Relaxed crystal structures

Ca3C3Cl2 (Cmcm), relaxed in r2SCAN:
{"group": "Cmcm", "cell": {"a": 3.835, "b": 13.404, "c": 11.508}, "sites": [["Ca", "4c", 0, 0.1215, 0.25], ["Ca", "8f", 0, 0.3438, 0.0611], ["C", "4c", 0, 0.7428, 0.25], ["C", "8f", 0, 0.2671, 0.6353], ["Cl", "4a", 0, 0, 0], ["Cl", "4c", 0, 0.4709, 0.25]]}

CsSCN (Pnma), relaxed in r2SCAN:
{"group": "Pnma", "cell": {"a": 8.06, "b": 6.307, "c": 8.409}, "sites": [["Cs", "4c", 0.1768, 0.25, 0.1081], ["C", "4c", 0.1744, 0.25, 0.56], ["N", "4c", 0.2876, 0.25, 0.4711], ["S", "4c", 0.0213, 0.25, 0.6869]]}
